Relaxed structures: P42/mnm RuO2(101) on P6/mmm ThIr5(0001)

2 cells of RuO2(101) on 2 of ThIr5(0001), with [10-1] along [11-20]; the film is strained by +2.4% and −3.0% in the plane and +0.2% along its normal. The learned potential PET-MAD placed the film on the substrate, for up to three pairs of terminations. DFT then relaxed up to 6 Å on each side of the interface, with the rest of the substrate held and the rest of the film rigid, and the same atoms of each slab alone.

The interface (30 Ir, 40 O, 20 Ru and 6 Th atoms), relaxed in r2SCAN+rVV10:
96
Lattice="5.281 0 0 0 9.1471 0 0 0 38.4" pbc="T T F"
Ir 2.689 0.003 7.239
Ir 1.291 2.237 7.239
Ir 3.94 2.328 7.24
Ir 0.048 4.576 7.239
Ir 3.932 6.811 7.239
Ir 1.299 6.902 7.24
Ir 2.642 1.521 9.329
Ir 5.28 3.05 9.329
Th 2.646 4.567 9.349
Ir 0.001 6.094 9.329
Ir 2.64 7.623 9.329
Th 0.006 9.141 9.349
Ir 2.875 0.003 11.489
Ir 1.202 2.084 11.484
Ir 3.843 2.495 11.487
Ir 0.235 4.576 11.489
Ir 3.842 6.657 11.484
Ir 1.203 7.069 11.487
Th 5.259 0.025 13.55
Th 2.629 4.581 13.475
Ir 0.021 3.102 13.64
Ir 2.606 1.32 13.701
Ir 5.25 6.106 13.655
Ir 2.654 7.77 13.706
Ir 3.905 2.361 15.691
Ir 1.276 2.281 15.793
Ir 0.039 4.63 15.81
Ir 3.923 6.891 15.803
Ir 1.25 6.967 15.797
Ir 2.611 0.062 16.122
Th 2.676 4.566 17.397
Th 5.174 0.003 17.589
Ir 5.177 2.941 17.908
Ir 0.09 6.129 18.13
Ir 2.509 7.328 18.075
Ir 2.544 1.825 18.168
O 5.203 4.398 19.449
O 2.562 3.656 19.51
O 5.236 9.027 19.734
O 2.602 8.273 19.763
Ru 1.563 5.249 20.242
Ru 1.629 0.709 20.31
Ru 4.194 2.837 20.294
Ru 4.255 7.397 20.284
O 3.207 5.978 21.031
O 3.23 1.458 21.135
O 0.581 2.101 21.051
O 0.58 6.65 21.086
O 4.432 3.751 22.072
O 1.781 4.334 22.07
O 4.395 8.272 22.134
O 1.76 8.945 22.161
Ru 0.756 2.912 22.835
Ru 3.38 5.177 22.828
Ru 3.392 0.605 22.879
Ru 0.746 7.469 22.857
O 5.006 1.467 23.618
O 2.361 2.05 23.629
O 4.995 6.026 23.619
O 2.358 6.613 23.614
O 0.921 3.753 24.63
O 3.559 4.326 24.626
O 0.91 8.312 24.647
O 3.556 8.899 24.652
Ru 5.167 0.606 25.4
Ru 2.525 2.894 25.401
Ru 5.167 5.179 25.4
Ru 2.525 7.467 25.401
O 1.475 1.468 26.177
O 4.105 2.038 26.173
O 1.475 6.042 26.177
O 4.105 6.612 26.173
O 2.689 3.743 27.176
O 0.05 4.333 27.174
O 2.689 8.317 27.176
O 0.05 8.906 27.174
Ru 1.654 0.591 27.956
Ru 4.292 2.915 27.957
Ru 1.654 5.165 27.956
Ru 4.292 7.489 27.957
O 3.264 1.45 28.696
O 0.624 2.053 28.696
O 3.264 6.024 28.696
O 0.624 6.626 28.696
O 4.452 3.773 29.734
O 1.812 4.303 29.734
O 4.452 8.347 29.734
O 1.812 8.876 29.734
Ru 3.451 0.713 30.461
Ru 0.81 2.789 30.465
Ru 3.451 5.286 30.461
Ru 0.81 7.362 30.465
O 4.95 1.525 31.184
O 2.313 1.986 31.186
O 4.95 6.098 31.184
O 2.313 6.56 31.186

The strained slab of P42/mnm RuO2(101) alone (40 O and 20 Ru atoms), relaxed in r2SCAN+rVV10:
60
Lattice="5.281 0 0 0 9.1471 0 0 0 25.6" pbc="T T F"
O 2.635 3.909 7.027
O 5.274 4.366 7.027
O 2.635 8.483 7.027
O 5.274 8.94 7.027
Ru 1.494 0.601 7.746
Ru 4.134 3.1 7.746
Ru 1.494 5.174 7.746
Ru 4.134 7.674 7.746
O 3.15 1.58 8.472
O 0.508 2.12 8.472
O 3.149 6.153 8.472
O 0.508 6.694 8.472
O 4.371 3.844 9.506
O 1.73 4.431 9.506
O 4.371 8.417 9.506
O 1.73 9.005 9.506
Ru 3.335 0.72 10.245
Ru 0.695 2.98 10.245
Ru 3.335 5.294 10.245
Ru 0.695 7.554 10.245
O 4.95 1.554 11.022
O 2.309 2.147 11.022
O 4.95 6.127 11.022
O 2.309 6.72 11.022
O 0.867 3.848 12.033
O 3.508 4.426 12.033
O 0.867 8.421 12.033
O 3.508 8.999 12.033
Ru 5.117 0.706 12.799
Ru 2.476 2.993 12.8
Ru 5.117 5.279 12.799
Ru 2.476 7.567 12.8
O 1.425 1.568 13.576
O 4.055 2.138 13.572
O 1.425 6.141 13.576
O 4.055 6.711 13.572
O 2.64 3.843 14.575
O 0.001 4.433 14.572
O 2.64 8.417 14.575
O 0.001 9.006 14.572
Ru 1.604 0.691 15.355
Ru 4.242 3.015 15.356
Ru 1.604 5.264 15.355
Ru 4.242 7.588 15.356
O 3.215 1.55 16.095
O 0.574 2.152 16.095
O 3.215 6.124 16.095
O 0.574 6.726 16.095
O 4.403 3.873 17.133
O 1.762 4.402 17.133
O 4.403 8.447 17.133
O 1.762 8.976 17.133
Ru 3.401 0.812 17.86
Ru 0.76 2.888 17.863
Ru 3.401 5.386 17.86
Ru 0.76 7.462 17.863
O 4.901 1.624 18.583
O 2.263 2.086 18.585
O 4.901 6.198 18.583
O 2.263 6.66 18.585

The interface (30 Ir, 40 O, 20 Ru and 6 Th atoms), relaxed in r2SCAN+rVV10:
96
Lattice="5.281 0 0 0 9.1471 0 0 0 38.4" pbc="T T F"
Ir 2.704 1.905 7.173
Ir 0.062 2.667 7.173
Ir 0.064 6.479 7.173
Ir 2.702 7.24 7.173
Th 2.648 4.569 7.548
Th 0.007 9.143 7.548
Ir 5.119 4.572 9.285
Ir 2.478 9.146 9.285
Ir 4.099 2.098 9.438
Ir 1.458 2.472 9.439
Ir 1.459 6.671 9.438
Ir 4.099 7.046 9.439
Ir 2.655 1.447 11.508
Ir 0.015 3.121 11.507
Ir 0.014 6.02 11.508
Ir 2.656 7.695 11.507
Th 2.663 4.563 11.79
Th 0.022 9.136 11.79
Ir 4.021 6.939 13.635
Ir 4.024 2.205 13.683
Ir 1.376 2.356 13.697
Ir 1.373 6.797 13.725
Ir 2.554 0.013 13.775
Ir 5.227 4.568 13.792
Th 2.608 4.595 15.786
Ir 2.774 1.569 15.907
Ir 5.261 2.931 15.896
Ir 5.149 6.151 15.868
Ir 2.788 7.607 15.858
Th 0.077 9.136 15.891
Ir 1.356 6.649 17.859
Ir 1.578 2.641 17.974
Ir 4.939 4.572 17.958
Ir 2.404 9.127 17.951
Ir 3.968 6.943 18.114
Ir 4.071 1.995 18.151
O 4.517 3.4 19.604
O 1.883 3.885 19.567
O 4.407 7.964 19.708
O 1.74 8.746 19.757
Ru 3.446 0.372 20.342
Ru 3.421 4.932 20.261
Ru 0.751 7.131 20.332
Ru 0.796 2.504 20.42
O 5.027 5.711 21.087
O 2.392 6.33 21.076
O 5.04 1.13 21.168
O 2.426 1.753 21.155
O 3.593 4.055 22.079
O 0.968 3.432 22.153
O 0.955 7.986 22.175
O 3.594 8.624 22.177
Ru 5.213 0.298 22.924
Ru 2.59 2.608 22.899
Ru 5.202 4.889 22.874
Ru 2.57 7.161 22.885
O 1.548 1.164 23.674
O 4.189 1.748 23.676
O 1.54 5.724 23.656
O 4.179 6.311 23.661
O 2.758 3.466 24.675
O 0.104 4.029 24.671
O 2.744 8.017 24.675
O 0.105 8.6 24.698
Ru 1.713 0.306 25.445
Ru 4.352 2.594 25.446
Ru 1.713 4.88 25.445
Ru 4.352 7.167 25.446
O 3.302 1.168 26.222
O 0.651 1.738 26.218
O 3.302 5.742 26.222
O 0.651 6.312 26.218
O 4.516 3.444 27.22
O 1.877 4.033 27.218
O 4.516 8.017 27.22
O 1.877 8.607 27.218
Ru 3.481 0.291 28.001
Ru 0.838 2.615 28.002
Ru 3.481 4.865 28.001
Ru 0.838 7.189 28.002
O 5.091 1.151 28.741
O 2.451 1.753 28.741
O 5.091 5.724 28.741
O 2.451 6.326 28.741
O 0.998 3.474 29.779
O 3.639 4.003 29.779
O 0.998 8.047 29.779
O 3.639 8.576 29.779
Ru 5.278 0.413 30.506
Ru 2.637 2.489 30.509
Ru 5.278 4.986 30.506
Ru 2.637 7.062 30.509
O 1.496 1.225 31.228
O 4.14 1.687 31.231
O 1.496 5.798 31.228
O 4.14 6.26 31.231
